Relaxed structures from a DFT study of one Ti atom on free-standing monolayer 1H-MoS2 with a 21.8° tilt boundary of pentagons and heptagons, with Mo-Mo bonds

They can include metastable forms and reference structures, such as a clean host or a free molecule. Learned potentials proposed many of the starting structures, and made any amorphous part.

A slab (Mo40S80Ti, net moment 2 μB), relaxed in r2SCAN+rVV10:
121
Lattice="16.932 0 0 0 20.971 0 0 0 17" pbc="T T F"
S 13.268 9.448 6.742
S 13.268 11.522 6.742
S 2.395 7.431 6.823
S 10.847 7.421 6.821
S 4.831 9.436 6.763
S 1.9 10.485 6.844
S 10.363 10.486 6.828
S 4.832 11.533 6.763
S 2.396 13.54 6.823
S 10.847 13.55 6.82
S 6.535 0 6.942
S 3.579 1.434 6.858
S 12.165 1.429 6.863
S 9.023 2.263 6.87
S 0.514 2.388 6.904
S 6.091 3.285 6.899
S 14.574 3.364 6.926
S 2.992 4.43 6.891
S 11.472 4.412 6.901
S 8.447 5.457 6.861
S 16.921 5.503 6.896
S 5.462 6.452 6.853
S 13.927 6.519 6.887
S 7.879 8.703 6.889
S 16.351 8.703 6.886
S 7.881 12.269 6.889
S 16.351 12.268 6.886
S 5.462 14.517 6.853
S 13.927 14.452 6.887
S 8.447 15.515 6.861
S 16.922 15.467 6.895
S 2.992 16.541 6.891
S 11.472 16.559 6.9
S 14.574 17.607 6.925
S 6.091 17.685 6.898
S 0.514 18.582 6.904
S 9.023 18.709 6.869
S 3.579 19.537 6.858
S 12.165 19.542 6.863
S 15.187 0 7.1
Mo 7.24 1.811 8.439
Mo 4.257 3.097 8.44
Mo 9.627 4.084 8.432
Mo 6.669 5.07 8.419
Mo 3.632 6.134 8.423
Mo 12.08 6.144 8.428
Mo 0.61 7.244 8.429
Mo 9.06 7.203 8.41
Mo 6.088 8.186 8.403
Mo 14.586 8.273 8.42
Mo 3.016 9.073 8.407
Mo 11.459 9.075 8.409
Mo 0.117 10.485 8.411
Mo 8.619 10.487 8.401
Mo 3.017 11.897 8.407
Mo 11.459 11.896 8.409
Mo 14.586 12.697 8.42
Mo 6.089 12.783 8.402
Mo 0.611 13.726 8.428
Mo 9.061 13.769 8.41
Mo 3.633 14.836 8.422
Mo 12.081 14.827 8.428
Mo 6.67 15.901 8.418
Mo 9.628 16.887 8.431
Mo 4.257 17.873 8.439
Mo 7.24 19.159 8.439
Mo 4.62 0 8.465
Mo 13.18 0 8.493
Mo 1.831 1.247 8.471
Mo 10.428 1.166 8.454
Mo 15.729 1.98 8.534
Mo 12.758 3.116 8.464
Mo 1.183 4.148 8.471
Mo 15.132 5.144 8.457
Mo 15.132 15.827 8.456
Mo 1.184 16.822 8.471
Mo 12.759 17.855 8.463
Mo 15.729 18.99 8.534
Mo 1.831 19.724 8.471
Mo 10.429 19.805 8.454
S 7.875 8.712 9.917
S 7.877 12.261 9.917
S 6.558 0 9.951
S 9.01 2.284 10.01
S 6.1 3.306 9.965
S 14.533 3.425 10.04
S 11.451 4.441 9.981
S 3.033 4.461 9.992
S 8.441 5.477 9.976
S 16.917 5.555 10.006
S 5.472 6.471 9.973
S 13.912 6.55 9.98
S 10.834 7.438 10.009
S 2.408 7.45 10.014
S 16.349 8.722 9.951
S 4.836 9.437 10.043
S 1.905 10.486 9.971
S 10.355 10.486 9.981
S 4.837 11.532 10.043
S 16.349 12.249 9.951
S 2.408 13.52 10.013
S 10.835 13.533 10.008
S 13.913 14.421 9.98
S 5.473 14.499 9.972
S 16.918 15.415 10.005
S 8.441 15.495 9.976
S 3.033 16.509 9.991
S 11.452 16.53 9.98
S 14.534 17.545 10.039
S 6.1 17.665 9.964
S 9.011 18.687 10.01
S 15.093 0 10.062
S 3.602 1.471 10.051
S 12.118 1.452 10.076
S 13.258 9.45 10.086
S 13.258 11.521 10.086
S 3.602 19.499 10.051
S 12.118 19.518 10.076
S 0.519 2.459 10.156
S 0.519 18.511 10.156
Ti 0.456 0 10.258

A slab (Mo40S80Ti), relaxed in r2SCAN+rVV10:
121
Lattice="16.932 0 0 0 20.971 0 0 0 17" pbc="T T F"
S 13.266 9.448 6.742
S 13.265 11.522 6.742
S 2.392 7.431 6.823
S 10.845 7.421 6.821
S 4.829 9.436 6.763
S 1.897 10.485 6.844
S 10.361 10.485 6.828
S 4.829 11.534 6.763
S 2.392 13.539 6.823
S 10.844 13.55 6.821
S 6.532 0 6.942
S 3.576 1.434 6.857
S 12.163 1.429 6.864
S 9.02 2.261 6.87
S 0.512 2.389 6.902
S 6.089 3.286 6.898
S 14.571 3.364 6.925
S 2.989 4.43 6.89
S 11.469 4.412 6.901
S 8.445 5.456 6.861
S 16.919 5.504 6.895
S 5.459 6.453 6.853
S 13.924 6.519 6.887
S 7.877 8.702 6.889
S 16.348 8.703 6.886
S 7.877 12.268 6.889
S 16.348 12.268 6.886
S 5.459 14.517 6.853
S 13.924 14.452 6.887
S 8.444 15.514 6.861
S 16.918 15.467 6.895
S 2.989 16.541 6.89
S 11.469 16.559 6.901
S 14.571 17.607 6.925
S 6.089 17.685 6.898
S 0.511 18.582 6.902
S 9.02 18.709 6.87
S 3.576 19.537 6.857
S 12.161 19.542 6.864
S 15.184 0 7.099
Mo 7.237 1.811 8.439
Mo 4.254 3.097 8.438
Mo 9.625 4.083 8.432
Mo 6.667 5.07 8.418
Mo 3.63 6.134 8.422
Mo 12.078 6.143 8.428
Mo 0.608 7.244 8.429
Mo 9.058 7.202 8.41
Mo 6.086 8.187 8.402
Mo 14.583 8.273 8.42
Mo 3.014 9.074 8.407
Mo 11.457 9.075 8.409
Mo 0.115 10.485 8.411
Mo 8.616 10.485 8.401
Mo 3.013 11.897 8.407
Mo 11.456 11.896 8.409
Mo 14.583 12.697 8.42
Mo 6.085 12.783 8.403
Mo 0.608 13.726 8.428
Mo 9.057 13.768 8.41
Mo 3.629 14.836 8.422
Mo 12.077 14.827 8.428
Mo 6.666 15.901 8.418
Mo 9.625 16.887 8.432
Mo 4.254 17.874 8.438
Mo 7.237 19.16 8.439
Mo 4.616 0 8.465
Mo 13.178 0 8.493
Mo 1.828 1.247 8.469
Mo 10.427 1.166 8.455
Mo 15.727 1.98 8.533
Mo 12.756 3.116 8.464
Mo 1.181 4.148 8.47
Mo 15.13 5.144 8.456
Mo 15.129 15.827 8.456
Mo 1.181 16.822 8.47
Mo 12.756 17.855 8.464
Mo 15.727 18.99 8.533
Mo 1.828 19.724 8.469
Mo 10.425 19.805 8.455
S 7.873 8.711 9.917
S 7.873 12.26 9.917
S 6.554 0 9.951
S 9.007 2.284 10.01
S 6.097 3.306 9.964
S 14.532 3.425 10.039
S 11.449 4.44 9.981
S 3.03 4.461 9.991
S 8.438 5.476 9.976
S 16.915 5.555 10.005
S 5.47 6.472 9.972
S 13.91 6.55 9.98
S 10.832 7.438 10.008
S 2.405 7.45 10.014
S 16.346 8.721 9.951
S 4.834 9.438 10.043
S 1.903 10.485 9.971
S 10.352 10.485 9.981
S 4.834 11.532 10.043
S 16.346 12.249 9.951
S 2.405 13.52 10.013
S 10.831 13.533 10.008
S 13.91 14.421 9.98
S 5.469 14.499 9.972
S 16.914 15.416 10.005
S 8.438 15.494 9.976
S 3.029 16.51 9.991
S 11.449 16.53 9.98
S 14.531 17.546 10.039
S 6.096 17.665 9.964
S 9.007 18.686 10.01
S 15.092 0 10.061
S 3.598 1.471 10.05
S 12.116 1.453 10.077
S 13.255 9.45 10.087
S 13.255 11.521 10.086
S 3.598 19.499 10.05
S 12.115 19.518 10.076
S 0.516 2.459 10.155
S 0.516 18.512 10.155
Ti 0.456 0 10.258

A slab (Mo40S80Ti), relaxed in r2SCAN+rVV10:
121
Lattice="16.932 0 0 0 20.971 0 0 0 17" pbc="T T F"
S 3.879 1.445 6.839
S 4.76 9.447 6.826
S 13.254 9.449 6.826
S 4.76 11.522 6.826
S 13.253 11.519 6.825
S 3.879 19.528 6.837
S 12.049 1.46 6.901
S 9.033 2.368 6.906
S 14.456 3.432 6.885
S 11.438 4.464 6.948
S 8.449 5.529 6.939
S 2.357 7.414 6.908
S 10.841 7.451 6.902
S 1.846 10.485 6.939
S 10.325 10.484 6.939
S 10.841 13.518 6.899
S 2.357 13.556 6.905
S 8.45 15.441 6.934
S 11.439 16.507 6.944
S 14.456 17.54 6.881
S 9.033 18.604 6.903
S 12.05 19.512 6.899
S 6.817 0.001 7.015
S 14.962 0.001 6.997
S 0.523 2.071 7.011
S 6.161 3.406 6.956
S 2.998 4.392 6.963
S 16.921 5.404 6.961
S 5.433 6.53 6.956
S 13.916 6.532 6.96
S 7.849 8.708 6.97
S 16.336 8.674 6.974
S 7.849 12.261 6.968
S 16.337 12.296 6.972
S 5.433 14.441 6.952
S 13.916 14.438 6.956
S 16.921 15.567 6.957
S 2.998 16.579 6.959
S 6.161 17.565 6.952
S 0.523 18.9 7.008
Mo 4.915 0 8.501
Mo 13.052 0 8.501
Ti 16.919 0 8.501
Mo 2.296 1.169 8.502
Mo 10.331 1.179 8.502
Mo 7.331 1.93 8.502
Mo 15.447 2.037 8.503
Mo 4.369 3.143 8.503
Mo 12.689 3.141 8.503
Mo 1.18 4 8.502
Mo 9.625 4.139 8.503
Mo 15.096 5.107 8.503
Mo 6.686 5.163 8.503
Mo 3.593 6.126 8.502
Mo 12.068 6.162 8.503
Mo 0.583 7.175 8.502
Mo 9.06 7.246 8.502
Mo 6.084 8.272 8.502
Mo 14.57 8.268 8.501
Mo 2.96 9.067 8.501
Mo 11.452 9.082 8.501
Mo 0.076 10.485 8.5
Mo 8.544 10.485 8.5
Mo 2.96 11.903 8.499
Mo 11.452 11.889 8.499
Mo 6.084 12.698 8.499
Mo 14.57 12.702 8.499
Mo 9.06 13.725 8.499
Mo 0.583 13.795 8.498
Mo 3.593 14.845 8.498
Mo 12.068 14.808 8.498
Mo 6.686 15.808 8.499
Mo 15.096 15.864 8.499
Mo 9.626 16.832 8.499
Mo 1.18 16.971 8.499
Mo 4.369 17.828 8.499
Mo 12.689 17.83 8.499
Mo 15.447 18.934 8.5
Mo 7.331 19.041 8.5
Mo 2.296 19.802 8.501
Mo 10.331 19.792 8.5
S 6.817 -0.001 9.987
S 14.963 -0.001 10.006
S 0.523 2.071 9.994
S 6.161 3.406 10.05
S 2.998 4.392 10.042
S 16.921 5.404 10.044
S 5.433 6.53 10.049
S 13.916 6.534 10.045
S 7.849 8.71 10.033
S 16.336 8.675 10.028
S 7.849 12.263 10.03
S 16.337 12.297 10.026
S 5.433 14.441 10.045
S 13.916 14.438 10.041
S 16.921 15.567 10.04
S 2.998 16.578 10.038
S 6.161 17.564 10.046
S 0.523 18.898 9.991
S 12.05 1.459 10.104
S 9.032 2.367 10.1
S 14.456 3.432 10.121
S 11.439 4.464 10.058
S 8.449 5.53 10.067
S 2.357 7.415 10.096
S 10.842 7.453 10.102
S 1.846 10.486 10.061
S 10.325 10.486 10.061
S 10.842 13.519 10.098
S 2.357 13.557 10.093
S 8.449 15.441 10.062
S 11.439 16.506 10.053
S 14.456 17.539 10.117
S 9.032 18.602 10.096
S 12.05 19.51 10.102
S 3.879 1.443 10.165
S 4.76 9.449 10.174
S 13.253 9.451 10.175
S 4.76 11.523 10.174
S 13.254 11.521 10.175
S 3.879 19.526 10.163
